Relaxed structures: Pbcm CaNb2O4(100) on P4/nmm AgLaOS(001)

1 cell of CaNb2O4(100) on 4 of AgLaOS(001), with [001] along [110]; the film is strained by −1.7% and −3.5% in the plane and +1.2% along its normal. The learned potential PET-MAD placed the film on the substrate, for up to three pairs of terminations. DFT then relaxed up to 6 Å on each side of the interface, with the rest of the substrate held and the rest of the film rigid, and the same atoms of each slab alone.

The interface (16 Ag, 20 Ca, 16 La, 40 Nb, 96 O and 16 S atoms), relaxed in r2SCAN+rVV10:
204
Lattice="4.0521 4.0521 0 -8.1043 8.1043 0 0 0 60.48" pbc="T T F"
Ag 0.002 4.048 6.875
Ag -4.05 8.1 6.875
Ag 0.002 8.1 6.875
Ag -4.05 12.152 6.875
S -0.01 2.021 8.078
S -4.062 6.073 8.078
S -0.01 6.073 8.078
S -4.062 10.125 8.078
La -2.028 4.052 9.727
La 2.024 4.052 9.727
La -6.08 8.104 9.727
La -2.028 8.104 9.727
O 2.026 2.026 10.943
O -0.001 4.051 10.917
O 4.051 4.051 10.917
O -2.027 6.078 10.943
O 2.025 6.078 10.943
O -4.053 8.103 10.917
O -0.001 8.103 10.917
O -2.027 10.13 10.943
La 0 2.026 12.173
La -4.052 6.078 12.173
La 0 6.078 12.173
La -4.052 10.13 12.173
S -2.026 4.052 13.708
S 2.026 4.052 13.708
S -6.078 8.104 13.708
S -2.026 8.104 13.708
Ag 0 0 15.446
Ag -2.026 2.026 15.446
Ag 2.026 2.026 15.446
Ag -4.052 4.052 15.446
Ag 0 4.052 15.446
Ag -6.078 6.078 15.446
Ag -2.026 6.078 15.446
Ag -4.052 8.104 15.446
S 0 2.026 17.184
S -4.052 6.078 17.184
S 0 6.078 17.184
S -4.052 10.13 17.184
La -2.026 4.052 18.72
La 2.026 4.052 18.72
La -6.078 8.104 18.72
La -2.026 8.104 18.72
O 0.014 4.037 19.918
O -2.035 6.094 19.917
O 2.033 6.06 19.914
O -0.017 8.117 19.92
O -6.079 6.083 20.005
O -4.047 8.111 19.978
O -6.078 10.124 20.003
O -4.057 12.149 19.974
La -0.053 2.039 21.198
La -3.999 6.064 21.201
La -0.001 6.076 21.159
La -4.053 10.133 21.166
S -2.032 4.037 22.485
S -6.079 8.086 23.003
S 1.939 4.431 23.056
S -1.934 7.681 23.091
Ag 1.994 2.207 23.818
Ag -1.994 9.914 23.819
Ag 1.408 6.526 24.346
Ag -1.413 5.572 24.353
Nb -2.029 4.015 26.646
Nb -0.002 6.041 26.677
O -0.13 4.146 27.395
O 0.124 7.934 27.394
O -1.939 5.918 27.488
O 1.935 6.16 27.486
Ca 3.13 4.931 28.945
Ca -3.137 7.143 28.946
Nb -0.988 4.993 29.137
Nb 0.984 7.084 29.137
O -1.127 3.049 29.987
O -2.93 4.974 29.988
O 0.961 5.14 29.985
O -0.965 6.936 29.985
O -5.169 7.13 29.963
O -6.994 8.995 29.962
O -3.123 9.176 29.962
O -4.988 11.001 29.961
Nb -5.034 9.041 30.73
Nb -3.077 11.136 30.73
Ca 0.981 3.03 30.898
Ca -0.987 9.044 30.899
Nb -2.029 4.011 31.705
Nb -0.002 6.037 31.705
O -4.163 8.17 32.419
O -5.941 9.947 32.404
O -2.171 10.229 32.404
O -3.948 12.006 32.419
O -0.092 4.1 32.549
O 0.087 7.974 32.55
O -1.898 5.907 32.567
O 1.893 6.168 32.567
Nb -6.082 8.062 33.27
Nb -4.056 10.088 33.27
Ca 3.069 4.988 34.058
Ca -3.077 7.088 34.061
Nb -0.976 4.982 34.232
Nb 0.97 7.092 34.233
O -5.179 7.103 34.991
O -6.981 9.022 34.985
O -3.096 9.186 34.991
O -5.014 10.994 34.988
O -1.127 3.051 35.095
O -2.93 4.971 35.092
O 0.956 5.131 35.094
O -0.961 6.943 35.091
Nb -3.082 11.143 35.85
Nb -5.028 9.033 35.85
Ca 0.975 3.033 36.023
Ca -0.984 9.04 36.023
Nb -2.029 4.012 36.813
Nb -0.002 6.037 36.812
O -4.143 8.156 37.531
O -5.95 9.96 37.518
O -2.159 10.219 37.523
O -3.966 12.025 37.527
O -0.09 4.102 37.667
O -1.898 5.91 37.672
O 1.894 6.168 37.673
O 0.088 7.972 37.663
Nb -6.082 8.062 38.382
Nb -4.056 10.088 38.382
Ca 3.069 4.988 39.17
Ca -3.077 7.088 39.173
Nb -0.976 4.982 39.344
Nb 0.97 7.092 39.345
O -5.179 7.103 40.102
O -6.981 9.022 40.097
O -3.096 9.186 40.103
O -5.014 10.994 40.1
O -1.127 3.051 40.207
O -2.93 4.971 40.204
O 0.956 5.131 40.206
O -0.961 6.943 40.203
Nb -5.028 9.033 40.962
Nb -3.082 11.143 40.962
Ca 0.975 3.033 41.135
Ca -0.984 9.04 41.135
Nb -2.029 4.012 41.925
Nb -0.002 6.037 41.924
O -4.143 8.156 42.642
O -5.95 9.96 42.63
O -2.159 10.219 42.635
O -3.966 12.025 42.639
O -0.09 4.102 42.779
O -1.898 5.91 42.784
O 1.894 6.168 42.785
O 0.088 7.972 42.775
Nb -6.082 8.062 43.494
Nb -4.056 10.088 43.494
Ca 3.069 4.988 44.282
Ca -3.077 7.088 44.285
Nb -0.976 4.982 44.456
Nb 0.97 7.092 44.457
O -5.179 7.103 45.214
O -6.981 9.022 45.209
O -3.096 9.186 45.215
O -5.014 10.994 45.212
O -1.127 3.051 45.319
O -2.93 4.971 45.316
O 0.956 5.131 45.318
O -0.961 6.943 45.315
Nb -5.028 9.033 46.074
Nb -3.082 11.143 46.073
Ca 0.975 3.033 46.247
Ca -0.984 9.04 46.247
Nb -2.029 4.012 47.037
Nb -0.002 6.037 47.036
O -4.142 8.154 47.748
O -3.962 12.027 47.747
O -5.949 9.961 47.755
O -2.157 10.22 47.756
O -0.096 4.107 47.891
O -1.898 5.91 47.881
O 1.897 6.168 47.881
O 0.094 7.967 47.889
Nb -6.08 8.063 48.604
Nb -4.054 10.09 48.603
Ca 3.071 4.996 49.394
Ca -3.072 7.086 49.397
Nb -0.977 4.987 49.542
Nb 0.973 7.09 49.542
O -1.116 3.07 50.339
O -2.942 4.953 50.34
O 0.94 5.124 50.338
O -0.941 6.951 50.34
O -6.974 9.019 50.348
O -5.005 10.989 50.348
O -5.181 7.112 50.351
O -3.097 9.196 50.351
Nb -5.034 9.049 51.184
Nb -3.068 11.135 51.183
Ca 0.905 3.106 51.332
Ca -0.907 8.968 51.338
O -4.141 8.161 52.934
O -6.006 10.026 52.928
O -2.095 10.165 52.926
O -3.957 12.03 52.934
Nb -6.076 8.07 53.609
Nb -4.051 10.096 53.609

The strained slab of Pbcm CaNb2O4(100) alone (20 Ca, 40 Nb and 80 O atoms), relaxed in r2SCAN+rVV10:
140
Lattice="4.0521 4.0521 0 -8.1043 8.1043 0 0 0 40.32" pbc="T T F"
Nb -2.036 3.999 6.703
Nb -0.01 6.025 6.703
O -0.11 4.099 7.42
O 0.09 7.951 7.42
O -1.95 5.939 7.462
O 1.93 6.111 7.462
Ca 3.108 4.931 8.993
Ca -3.13 7.117 8.993
Nb -0.99 4.978 9.13
Nb 0.969 7.071 9.13
O -1.138 3.038 9.992
O -2.935 4.96 9.992
O 0.95 5.126 9.992
O -0.971 6.923 9.992
O -5.177 7.117 9.969
O -7.001 8.983 9.969
O -3.13 9.164 9.969
O -4.996 10.988 9.969
Nb -5.042 9.029 10.739
Nb -3.084 11.123 10.739
Ca 0.971 3.017 10.905
Ca -0.992 9.032 10.906
Nb -2.037 3.999 11.71
Nb -0.011 6.025 11.71
O -4.17 8.157 12.425
O -5.949 9.935 12.411
O -2.178 10.216 12.411
O -3.956 11.995 12.425
O -0.101 4.088 12.554
O -1.906 5.894 12.572
O 1.885 6.156 12.572
O 0.08 7.961 12.555
Nb -6.089 8.05 13.277
Nb -4.063 10.076 13.277
Ca 3.062 4.976 14.065
Ca -3.085 7.076 14.068
Nb -0.983 4.97 14.239
Nb 0.963 7.08 14.24
O -5.186 7.091 14.997
O -6.989 9.01 14.992
O -3.104 9.174 14.998
O -5.022 10.982 14.995
O -1.135 3.039 15.102
O -2.938 4.96 15.099
O 0.948 5.119 15.101
O -0.969 6.931 15.098
Nb -5.036 9.021 15.857
Nb -3.09 11.131 15.856
Ca 0.967 3.021 16.03
Ca -0.991 9.029 16.03
Nb -2.036 4 16.82
Nb -0.009 6.025 16.819
O -4.15 8.144 17.537
O -5.958 9.948 17.524
O -2.167 10.207 17.53
O -3.973 12.013 17.534
O -0.098 4.09 17.674
O -1.906 5.898 17.679
O 1.886 6.155 17.68
O 0.08 7.96 17.67
Nb -6.089 8.05 18.388
Nb -4.063 10.076 18.389
Ca 3.062 4.976 19.177
Ca -3.085 7.076 19.18
Nb -0.983 4.97 19.351
Nb 0.963 7.08 19.352
O -5.186 7.091 20.109
O -6.989 9.01 20.104
O -3.104 9.174 20.11
O -5.022 10.982 20.107
O -1.135 3.039 20.214
O -2.938 4.96 20.211
O 0.948 5.119 20.213
O -0.969 6.931 20.21
Nb -5.036 9.021 20.969
Nb -3.09 11.131 20.968
Ca 0.967 3.021 21.142
Ca -0.991 9.029 21.142
Nb -2.036 4 21.932
Nb -0.009 6.025 21.931
O -4.15 8.144 22.649
O -5.958 9.948 22.636
O -2.167 10.207 22.642
O -3.973 12.013 22.646
O -0.098 4.09 22.786
O -1.906 5.898 22.79
O 1.886 6.155 22.792
O 0.08 7.96 22.781
Nb -6.089 8.05 23.5
Nb -4.063 10.076 23.501
Ca 3.062 4.976 24.289
Ca -3.085 7.076 24.291
Nb -0.983 4.97 24.463
Nb 0.963 7.08 24.464
O -5.186 7.091 25.221
O -6.989 9.01 25.216
O -3.104 9.174 25.221
O -5.022 10.982 25.218
O -1.135 3.039 25.326
O -2.938 4.96 25.323
O 0.948 5.119 25.324
O -0.969 6.931 25.322
Nb -5.036 9.021 26.081
Nb -3.09 11.131 26.08
Ca 0.967 3.021 26.254
Ca -0.991 9.029 26.254
Nb -2.036 4 27.044
Nb -0.009 6.025 27.043
O -4.15 8.142 27.755
O -5.957 9.949 27.762
O -2.164 10.208 27.763
O -3.97 12.015 27.754
O -0.103 4.095 27.898
O -1.906 5.898 27.887
O 1.889 6.156 27.888
O 0.086 7.955 27.895
Nb -6.088 8.051 28.61
Nb -4.061 10.078 28.61
Ca 3.063 4.984 29.401
Ca -3.08 7.074 29.404
Nb -0.984 4.975 29.549
Nb 0.966 7.078 29.548
O -1.123 3.058 30.346
O -2.95 4.941 30.346
O 0.932 5.112 30.345
O -0.949 6.939 30.347
O -5.188 7.1 30.358
O -6.982 9.007 30.355
O -3.105 9.184 30.358
O -5.013 10.977 30.355
Nb -5.041 9.037 31.191
Nb -3.076 11.123 31.19
Ca 0.898 3.094 31.339
Ca -0.914 8.956 31.344
O -4.149 8.149 32.941
O -6.014 10.014 32.935
O -2.103 10.154 32.932
O -3.965 12.018 32.94
Nb -6.084 8.058 33.616
Nb -4.058 10.084 33.616

The interface (16 Ag, 20 Ca, 16 La, 40 Nb, 96 O and 16 S atoms), relaxed in r2SCAN+rVV10:
204
Lattice="4.0521 4.0521 0 -8.1043 8.1043 0 0 0 60.48" pbc="T T F"
Ag 0.002 4.048 7.102
Ag -4.05 8.1 7.102
Ag 0.002 8.1 7.102
Ag -4.05 12.152 7.102
S -0.01 2.021 8.305
S -4.062 6.073 8.305
S -0.01 6.073 8.305
S -4.062 10.125 8.305
La -2.028 4.052 9.954
La 2.024 4.052 9.954
La -6.08 8.104 9.954
La -2.028 8.104 9.954
O -0.001 4.051 11.145
O 4.051 4.051 11.145
O -4.053 8.103 11.145
O -0.001 8.103 11.145
O 2.026 2.026 11.171
O -2.027 6.078 11.171
O 2.025 6.078 11.171
O -2.027 10.13 11.171
La 0 2.026 12.4
La -4.052 6.078 12.4
La 0 6.078 12.4
La -4.052 10.13 12.4
S -2.026 4.052 13.935
S 2.026 4.052 13.935
S -6.078 8.104 13.935
S -2.026 8.104 13.935
Ag 0 0 15.673
Ag -2.026 2.026 15.673
Ag 2.026 2.026 15.673
Ag -4.052 4.052 15.673
Ag 0 4.052 15.673
Ag -6.078 6.078 15.673
Ag -2.026 6.078 15.673
Ag -4.052 8.104 15.673
S 0 2.026 17.411
S -4.052 6.078 17.411
S 0 6.078 17.411
S -4.052 10.13 17.411
La -2.026 4.052 18.947
La 2.026 4.052 18.947
La -6.078 8.104 18.947
La -2.026 8.104 18.947
O -4.065 4.072 20.115
O -2.035 6.105 20.123
O 2.031 6.061 20.146
O 2.023 2.022 20.244
O 0.026 4.04 20.163
O 4.036 4.046 20.242
O -6.084 6.096 20.217
O -4.064 8.115 20.184
La -0.064 2.031 21.444
La -4.011 6.056 21.392
La 0.003 6.086 21.381
La -4.051 10.095 21.408
S -2.021 4.13 22.657
S -1.991 8.063 23.071
S -6.062 8.387 23.337
S 1.842 4.851 23.581
Ag 1.926 2.559 24.038
Ag -5.96 6.146 24.118
Ag -1.872 5.898 24.353
Ag 0.845 7.055 24.567
Nb -2.893 4.85 26.73
Nb -0.94 6.947 26.725
O -0.809 8.899 27.439
O -1.005 5.05 27.544
O -2.909 6.808 27.479
O 0.987 7.021 27.606
Ca -5.043 6.993 28.422
Ca 1.111 4.906 28.465
Nb -1.98 5.965 29.22
Nb 0.052 7.986 29.22
O -6.138 8.115 29.948
O 0.172 1.806 29.964
O 2.204 3.826 29.975
O -3.921 5.879 30.012
O -0.046 6.056 30.044
O -4.112 10.143 29.959
O -2.122 4.087 30.081
O -1.845 7.856 30.053
Nb -6.023 10.022 30.707
Nb -3.994 12.05 30.707
Ca -0.916 2.887 31.538
Ca -3.04 9.062 31.533
Nb -3.038 5.003 31.731
Nb -0.934 6.95 31.73
O 1.183 2.867 32.452
O 3.157 4.84 32.452
O -5.141 9.086 32.456
O -3.063 11.164 32.456
O -1.086 5.025 32.579
O -2.885 6.931 32.575
O 0.994 7.105 32.577
O -0.911 8.903 32.575
Nb -7.088 9.059 33.32
Nb -4.981 11.002 33.32
Ca 1.021 5.002 33.493
Ca -4.989 6.957 33.493
Nb -1.982 5.98 34.283
Nb 0.045 8.005 34.282
O 0.133 1.837 34.997
O 2.201 3.824 34.988
O -6.165 8.135 34.993
O -4.096 10.124 35.001
O -2.112 4.084 35.143
O -3.918 5.888 35.133
O -0.044 6.071 35.137
O -1.851 7.878 35.142
Nb -6.035 10.03 35.852
Nb -4.009 12.057 35.852
Ca -0.936 2.904 36.64
Ca -3.03 9.056 36.643
Nb -3.035 5.008 36.815
Nb -0.929 6.95 36.814
O 1.17 2.886 37.567
O 3.136 4.858 37.57
O -7.102 7.102 37.573
O -5.132 9.071 37.573
O -1.081 5.019 37.677
O -2.883 6.94 37.674
O 1.003 7.099 37.676
O -0.915 8.912 37.673
Nb -7.088 9.059 38.432
Nb -4.981 11.002 38.432
Ca 1.021 5.002 38.605
Ca -4.989 6.957 38.605
Nb -1.982 5.98 39.395
Nb 0.045 8.005 39.394
O 0.133 1.837 40.109
O 2.201 3.824 40.1
O -6.165 8.135 40.105
O -4.096 10.124 40.112
O -3.918 5.888 40.245
O -0.044 6.071 40.249
O -2.112 4.084 40.255
O -1.851 7.878 40.254
Nb -6.035 10.03 40.964
Nb -4.009 12.057 40.964
Ca -0.936 2.904 41.752
Ca -3.03 9.056 41.755
Nb -3.035 5.008 41.927
Nb -0.929 6.95 41.926
O 1.17 2.886 42.679
O 3.136 4.858 42.682
O -7.102 7.102 42.685
O -5.132 9.071 42.684
O -1.081 5.019 42.789
O -2.883 6.94 42.786
O 1.003 7.099 42.788
O -0.915 8.912 42.785
Nb -7.088 9.059 43.543
Nb -4.981 11.002 43.544
Ca 1.021 5.002 43.717
Ca -4.989 6.957 43.717
Nb -1.982 5.98 44.507
Nb 0.045 8.005 44.506
O 0.133 1.837 45.221
O 2.201 3.824 45.212
O -6.165 8.135 45.217
O -4.096 10.124 45.224
O -2.112 4.084 45.367
O -3.918 5.888 45.357
O -0.044 6.071 45.361
O -1.851 7.878 45.366
Nb -6.035 10.03 46.075
Nb -4.009 12.057 46.076
Ca -0.936 2.904 46.864
Ca -3.03 9.056 46.867
Nb -3.035 5.008 47.039
Nb -0.929 6.95 47.038
O 1.167 2.883 47.786
O 3.143 4.859 47.788
O -7.102 7.104 47.789
O -5.127 9.078 47.789
O -1.078 5.035 47.902
O -2.885 6.926 47.903
O 0.99 7.105 47.902
O -0.901 8.908 47.902
Nb -7.083 9.057 48.637
Nb -4.982 11.008 48.638
Ca 1.021 5.004 48.833
Ca -4.985 6.959 48.834
Nb -1.985 5.978 49.615
Nb 0.041 8.004 49.614
O 0.144 1.838 50.33
O 2.21 3.823 50.328
O -2.094 4.059 50.344
O -1.874 7.893 50.35
O -6.165 8.144 50.33
O -4.097 10.131 50.332
O -3.889 5.853 50.392
O -0.083 6.097 50.389
Nb -6.027 10.036 51.157
Nb -4.003 12.064 51.157
Ca -0.997 2.984 51.859
Ca -2.947 8.997 51.864
O -0.877 0.893 52.917
O 1.098 2.869 52.915
O -5.042 9.11 52.919
O -3.071 11.088 52.919
Nb -7.011 9.004 53.613
Nb -5.043 11.083 53.616

The strained slab of Pbcm CaNb2O4(100) alone (20 Ca, 40 Nb and 80 O atoms), relaxed in r2SCAN+rVV10:
140
Lattice="4.0521 4.0521 0 -8.1043 8.1043 0 0 0 40.32" pbc="T T F"
Nb -3.024 5.034 6.728
Nb -1.05 7.112 6.728
O -4.984 5.017 7.47
O -1.068 5.152 7.47
O -3.006 6.994 7.47
O 0.91 7.13 7.47
Ca 1.02 5.045 8.472
Ca -5.091 7.104 8.472
Nb -2.037 6.072 9.179
Nb -0.012 8.099 9.179
O 0.099 1.899 9.941
O 2.131 3.921 9.944
O -6.215 8.214 9.945
O -4.184 10.235 9.941
O -2.177 4.185 10.036
O -3.969 5.978 10.008
O -0.107 6.168 10.008
O -1.899 7.959 10.036
Nb 2.01 2.016 10.693
Nb 4.036 4.042 10.693
Ca -0.98 2.983 11.516
Ca -3.102 9.156 11.516
Nb -3.089 5.095 11.705
Nb -0.99 7.048 11.705
O 1.12 2.96 12.434
O 3.094 4.934 12.434
O -7.176 7.204 12.435
O -5.202 9.178 12.435
O -3.114 3.145 12.551
O -1.14 5.12 12.551
O -2.94 7.022 12.552
O -0.965 8.997 12.551
Nb 0.958 1.046 13.3
Nb -5.04 11.093 13.301
Ca 0.963 5.093 13.474
Ca -5.048 7.048 13.474
Nb -2.04 6.071 14.264
Nb -0.014 8.096 14.263
O 0.075 1.928 14.978
O 2.142 3.915 14.968
O -6.223 8.226 14.974
O -4.155 10.215 14.981
O -2.17 4.175 15.124
O -3.976 5.979 15.113
O -0.102 6.162 15.118
O -1.91 7.97 15.122
Nb 2.011 2.017 15.832
Nb 4.037 4.044 15.833
Ca -0.995 2.995 16.621
Ca -3.089 9.148 16.623
Nb -3.094 5.099 16.796
Nb -0.988 7.042 16.795
O 1.111 2.977 17.548
O 3.078 4.95 17.551
O -7.16 7.193 17.553
O -5.191 9.163 17.553
O -3.108 3.139 17.657
O -1.139 5.111 17.658
O -2.942 7.031 17.655
O -0.973 9.003 17.654
Nb 0.958 1.046 18.412
Nb -5.04 11.093 18.413
Ca 0.963 5.093 18.586
Ca -5.048 7.048 18.586
Nb -2.04 6.071 19.376
Nb -0.014 8.096 19.375
O 0.075 1.928 20.09
O 2.142 3.915 20.08
O -6.223 8.226 20.085
O -4.155 10.215 20.093
O -2.17 4.175 20.236
O -3.976 5.979 20.225
O -0.102 6.162 20.23
O -1.91 7.97 20.234
Nb 2.011 2.017 20.944
Nb 4.037 4.044 20.945
Ca -0.995 2.995 21.733
Ca -3.089 9.148 21.735
Nb -3.094 5.099 21.908
Nb -0.988 7.042 21.907
O 1.111 2.977 22.659
O 3.078 4.95 22.662
O -7.16 7.193 22.665
O -5.191 9.163 22.665
O -3.108 3.139 22.768
O -1.139 5.111 22.77
O -2.942 7.031 22.767
O -0.973 9.003 22.766
Nb 0.958 1.046 23.524
Nb -5.04 11.093 23.525
Ca 0.963 5.093 23.698
Ca -5.048 7.048 23.698
Nb -2.04 6.071 24.488
Nb -0.014 8.096 24.487
O 0.075 1.928 25.202
O 2.142 3.915 25.192
O -6.223 8.226 25.197
O -4.155 10.215 25.205
O -2.17 4.175 25.348
O -3.976 5.979 25.337
O -0.102 6.162 25.341
O -1.91 7.97 25.346
Nb 2.011 2.017 26.056
Nb 4.037 4.044 26.057
Ca -0.995 2.995 26.845
Ca -3.089 9.148 26.847
Nb -3.094 5.099 27.02
Nb -0.988 7.042 27.019
O 1.109 2.974 27.766
O 3.084 4.95 27.768
O -7.161 7.195 27.77
O -5.186 9.169 27.769
O -3.12 3.144 27.883
O -1.136 5.126 27.883
O -2.943 7.017 27.883
O -0.959 8.999 27.883
Nb 0.963 1.044 28.618
Nb -5.04 11.1 28.618
Ca 0.963 5.095 28.814
Ca -5.043 7.051 28.814
Nb -2.043 6.069 29.595
Nb -0.017 8.095 29.594
O 0.086 1.93 30.31
O 2.152 3.914 30.308
O -2.153 4.15 30.325
O -1.932 7.984 30.33
O -6.223 8.235 30.31
O -4.155 10.223 30.312
O -3.948 5.944 30.372
O -0.141 6.188 30.37
Nb 2.018 2.023 31.137
Nb 4.042 4.051 31.138
Ca -1.055 3.075 31.84
Ca -3.006 9.088 31.844
O -0.936 0.984 32.897
O 1.039 2.96 32.895
O -5.1 9.201 32.899
O -3.129 11.18 32.899
Nb 3.003 3.07 33.596
Nb -7.07 9.096 33.594
